Crystal record: Ag4CuAuTa2Te8 (I-4m2)

Ag4CuAuTa2Te8 was built from Ag2CuVTe4 (Cmm2; itself a constructed crystal) by replacing 50% of the Cu by Au in an ordered pattern, then replacing V by Ta.

How was it computed?
The geometry is from r2SCAN (VASP, 500 eV cutoff) under symmetry constraints. Single-point runs followed with the hybrid HSE06 (VASP). Values from PBEsol (VASP) follow a separate relaxation.

Computing times, on virtual CPUs of a shared Intel Xeon server
Method | k-points | One run
r2SCAN (VASP) | 5×5×5 | 6.3 min on 16 CPUs
PBEsol (VASP) | 5×5×5 | 2.4 min on 8 CPUs
PBE0 (VASP) | 2×2×2 | 6.7 min on 16 CPUs
HSE06 (VASP) | 3×3×3 | 21 min on 16 CPUs
One run is the wall time to compute the 16-atom cell from scratch, at fixed geometry with those k-points, plus any analysis of its bands, orbitals and charges, which differs between methods. Semilocal runs correct the energies, forces and stresses of PBE0 (VASP) for a coarse k-mesh, and a single run's time leaves them out.

Spin-orbit coupling is left out of the properties listed below, though the crystal holds Te.

Where are the atoms?
{"space_group": "I-4m2 (No. 119)", "abc_angstrom": [9.093, 9.093, 12.265], "angles": [90, 90, 90], "sites": [["Ta", "4e", 0, 0, 0.2507], ["Au", "2a", 0, 0, 0], ["Cu", "2b", 0, 0, 0.5], ["Ag", "8h", 0.2463, 0.2537, 0.25], ["Te", "8i", 0.2448, 0, 0.1267], ["Te", "8i", 0, 0.2357, 0.3821]]}

What does the calculation predict?
Method | Band gap (eV) | Formation energy (eV/atom) | Volume per atom (Å³) | Harmonic-mean hole mass (m_e)
r2SCAN | 1.40 | −0.287 | 31.69 | 0.44
HSE06 | 1.86 | n/a | n/a | n/a
PBEsol | 1.19 | −0.177 | 29.93 | 0.39

In r2SCAN the gap is indirect; the conduction edge is mainly Ta d. PBE0 typically makes a semiconductor's gap 0.5 eV too wide. The hybrid PBE0 in the program VASP disagrees on the band gap, giving 2.53 eV.

What is known of its stability?
At 0 K, the machine-learned potential PET-OMat-S finds no imaginary vibration at the zone centre.